Relaxed structures from a DFT study of dicobalt hexacarbonyl tert-butylacetylene adsorbed on bare bixbyite Y2O3(111)

They can include metastable forms and reference structures, such as a clean host or a free molecule. Learned potentials proposed many of the starting structures, and made any amorphous part.

A slab (C12Co2H10O78Y48), relaxed in r2SCAN+rVV10 with the first 40 atoms held:
150
Lattice="14.9658 0 0 -7.4829 12.9608 0 0 0 32" pbc="T T F"
O -0.028 6.558 5
O -1.793 9.699 5
O 1.81 9.658 5.001
O 3.585 6.307 5.317
O -3.818 6.697 5.316
O 0.222 12.912 5.317
O 9.199 3.11 5.449
O 7.665 6.412 5.45
O 10.955 0.029 5.457
O 5.573 3.434 5.451
O 2.027 3.454 5.459
O 9.457 9.473 5.458
Y 7.277 2.026 5.811
Y 9.565 5.29 5.811
Y 5.596 5.64 5.811
Y -0.003 8.639 5.75
Y -1.866 5.791 5.893
Y 3.393 8.45 5.894
Y -1.538 11.675 5.894
Y 11.103 2.109 6.04
Y 3.754 2.286 6.041
Y 1.62 5.535 6.039
Y 7.582 8.562 6.041
Y -3.504 8.785 6.039
Y 1.873 11.597 6.039
Y 0.318 2.337 6.259
Y -5.621 11.512 6.259
Y 5.294 12.068 6.259
O 1.976 0.774 6.368
O 13.301 1.325 6.368
O 7.161 10.857 6.368
O 5.379 0.816 6.641
O 11.563 4.25 6.64
O 5.496 7.889 6.642
O -0.355 4.382 6.806
O 3.86 10.463 6.805
O -3.515 11.072 6.805
O -1.696 7.598 7.076
O 1.743 7.694 7.076
O -0.058 10.624 7.076
O 7.552 2.276 7.979
O 5.684 5.268 7.975
O 9.205 5.396 7.978
O 10.997 1.897 8.214
O 3.627 2.478 8.214
O 7.822 8.574 8.209
O 0.283 2.122 8.444
O 2.009 5.123 8.362
O -4.053 8.639 8.36
O -5.801 11.654 8.438
O 2.027 12.132 8.356
O 5.512 12.168 8.439
Y 2.132 0.884 8.848
Y 5.577 1.329 8.81
Y 13.13 1.415 8.822
Y 10.997 4.156 8.812
Y 5.843 7.456 8.811
Y 7.176 10.67 8.827
Y 0.006 4.34 9.02
Y 7.469 4.312 9.018
Y -3.744 10.788 9.019
Y 3.735 10.807 9.017
Y 9.104 1.168 9.225
Y 3.949 4.474 9.231
Y 1.871 7.247 9.198
Y 9.371 7.29 9.203
Y -2.143 7.733 9.21
Y 0.296 10.907 9.211
O -0.253 6.545 9.587
O 1.992 9.461 9.605
O -1.703 9.921 9.604
O -2.016 3.521 9.697
O 5.452 9.475 9.664
O -3.447 12.938 9.68
O 7.144 0.055 9.824
O 3.987 6.72 9.825
O 11.311 6.127 9.854
O 9.27 3.348 10.047
O 7.406 6.362 10.047
O 5.75 3.227 10.058
O 13.199 0.964 10.968
O 1.689 1.071 10.974
O 7.554 10.977 10.955
O -3.988 10.511 11.233
O 3.63 11.165 11.226
O 0.263 4.296 11.28
O 9.469 0.747 11.405
O 3.371 4.373 11.386
O 9.567 7.832 11.396
O 1.708 7.336 11.587
O -1.994 7.768 11.601
O 0.279 10.707 11.629
Y -0.199 6.389 11.778
Y 2.207 9.566 11.812
Y -1.899 10.047 11.797
Y 7.386 0.037 11.998
Y -1.612 3.027 11.951
Y 11.067 6.445 12.022
Y 3.857 6.512 12.038
Y 5.616 10.01 11.973
Y -3.99 12.826 11.985
Y 11.553 0.181 12.178
Y 1.857 2.886 12.212
Y 9.336 2.985 12.209
Y 5.386 3.324 12.226
Y 7.632 6.608 12.217
Y 9.017 9.935 12.169
Y -7.476 12.951 12.271
O 9.336 5.195 12.518
O 4.04 8.612 12.505
O 7.28 2.196 12.578
O 5.766 5.495 12.556
O -1.988 12.113 12.55
O 3.794 1.936 12.735
O 11.384 2.386 12.696
O 7.254 8.69 12.711
O -0.029 2.057 13.015
O -1.923 5.206 13.008
O -5.691 11.909 13.044
O 5.678 11.946 13.025
H -0.141 8.688 13.099
C -2.015 6.015 14.056
C -0.174 8.235 14.083
H -3.168 8.824 14.204
H -2.526 10.531 14.194
O 1.458 4.446 14.258
O -3.118 6.521 14.315
O 2.163 10.872 14.362
C 0.671 5.274 14.467
O 3.358 6.602 14.629
C -2.901 9.698 14.803
C 1.793 9.918 14.914
Co -0.406 6.55 14.971
C 2.52 7.314 14.99
C -0.787 8.46 15.257
H -3.81 10.079 15.275
Co 1.221 8.379 15.476
H -0.714 11.158 15.592
C -1.859 9.324 15.879
C -1.245 10.637 16.391
C -0.939 5.923 16.542
H -3.062 7.708 16.681
H -2.045 11.291 16.745
C -2.545 8.6 17.037
H -0.553 10.46 17.214
C 1.169 8.353 17.256
O -1.267 5.49 17.545
H -3.277 9.262 17.504
H -1.82 8.309 17.798
O 1.123 8.342 18.398

A slab (C12Co2H10O78Y48), relaxed in r2SCAN+rVV10 with the first 40 atoms held:
150
Lattice="14.9658 0 0 -7.4829 12.9608 0 0 0 32" pbc="T T F"
O -0.028 6.558 5
O -1.793 9.699 5
O 1.81 9.658 5.001
O 3.585 6.307 5.317
O -3.818 6.697 5.316
O 0.222 12.912 5.317
O 9.199 3.11 5.449
O 7.665 6.412 5.45
O 10.955 0.029 5.457
O 5.573 3.434 5.451
O 2.027 3.454 5.459
O 9.457 9.473 5.458
Y 7.277 2.026 5.811
Y 9.565 5.29 5.811
Y 5.596 5.64 5.811
Y -0.003 8.639 5.75
Y -1.866 5.791 5.893
Y 3.393 8.45 5.894
Y -1.538 11.675 5.894
Y 11.103 2.109 6.04
Y 3.754 2.286 6.041
Y 1.62 5.535 6.039
Y 7.582 8.562 6.041
Y -3.504 8.785 6.039
Y 1.873 11.597 6.039
Y 0.318 2.337 6.259
Y -5.621 11.512 6.259
Y 5.294 12.068 6.259
O 1.976 0.774 6.368
O 13.301 1.325 6.368
O 7.161 10.857 6.368
O 5.379 0.816 6.641
O 11.563 4.25 6.64
O 5.496 7.889 6.642
O -0.355 4.382 6.806
O 3.86 10.463 6.805
O -3.515 11.072 6.805
O -1.696 7.598 7.076
O 1.743 7.694 7.076
O -0.058 10.624 7.076
O 7.548 2.284 7.977
O 5.676 5.271 7.976
O 9.202 5.398 7.978
O 10.999 1.899 8.213
O 3.624 2.481 8.213
O 7.818 8.573 8.21
O 0.289 2.122 8.442
O 2.006 5.127 8.359
O -4.05 8.638 8.365
O -5.796 11.643 8.438
O 2.031 12.139 8.352
O 5.513 12.17 8.438
Y 2.138 0.87 8.828
Y 5.575 1.335 8.809
Y 13.134 1.417 8.813
Y 10.997 4.16 8.812
Y 5.837 7.459 8.812
Y 7.176 10.669 8.825
Y 0.004 4.346 9.016
Y 7.467 4.316 9.021
Y -3.728 10.778 9.031
Y 3.731 10.808 9.015
Y 9.102 1.174 9.219
Y 3.944 4.478 9.227
Y 1.852 7.254 9.197
Y 9.37 7.291 9.205
Y -2.137 7.732 9.223
Y 0.296 10.915 9.212
O -0.259 6.538 9.598
O 1.989 9.465 9.591
O -1.687 9.911 9.62
O -2.015 3.521 9.695
O 5.45 9.478 9.663
O -3.444 12.934 9.675
O 7.144 0.069 9.813
O 3.971 6.721 9.831
O 11.31 6.126 9.855
O 9.27 3.35 10.042
O 7.396 6.365 10.046
O 5.742 3.235 10.06
O 1.685 1.045 10.953
O 13.216 0.966 10.959
O 7.553 10.975 10.954
O 3.631 11.166 11.23
O 0.274 4.284 11.268
O -3.968 10.497 11.251
O 9.471 0.755 11.401
O 3.35 4.371 11.387
O 9.56 7.829 11.394
O 1.679 7.367 11.589
O -1.985 7.753 11.627
O 0.308 10.749 11.616
Y -0.207 6.38 11.807
Y 2.202 9.569 11.807
Y -1.85 10.05 11.839
Y -1.604 3.03 11.939
Y 7.379 0.055 11.987
Y 11.057 6.441 12.026
Y 3.821 6.516 12.025
Y 5.616 10.007 11.97
Y -3.979 12.802 11.983
Y 1.864 2.841 12.146
Y 11.562 0.195 12.152
Y 9.337 2.992 12.204
Y 5.383 3.333 12.229
Y 7.612 6.61 12.218
Y 9.02 9.93 12.166
Y 7.489 12.937 12.264
O 9.312 5.194 12.497
O 4.055 8.591 12.485
O -1.982 12.121 12.535
O 7.279 2.216 12.571
O 5.731 5.51 12.556
O 3.794 1.929 12.716
O 11.394 2.39 12.685
O 7.254 8.695 12.711
O -0.005 2.057 13.009
O -1.907 5.162 13.014
O -5.697 11.908 13.036
O 5.671 11.953 13.023
H 1.292 5.126 13.378
C -2.076 5.93 14.084
O -1.214 9.262 14.173
C 0.934 5.583 14.299
O -3.216 6.379 14.306
C -0.902 8.173 14.447
O 1.895 9.393 14.353
C 1.938 8.327 14.818
H 1.476 2.548 14.872
Co -0.542 6.591 15.038
H -0.893 2.966 15.086
C 0.674 5.135 15.536
C 3.479 6.087 15.644
Co 1.855 6.766 15.599
O 4.544 5.667 15.695
H 2.703 3.428 15.841
C 1.73 2.934 15.862
C -0.741 3.197 16.142
C 0.62 3.876 16.357
H 1.808 2.069 16.523
H -1.558 3.824 16.504
C -1.396 6.582 16.588
H -0.761 2.254 16.693
C 1.61 7.2 17.3
O -1.975 6.567 17.571
C 0.82 4.16 17.846
H 1.818 4.557 18.04
H 0.085 4.873 18.221
H 0.708 3.232 18.41
O 1.437 7.517 18.385
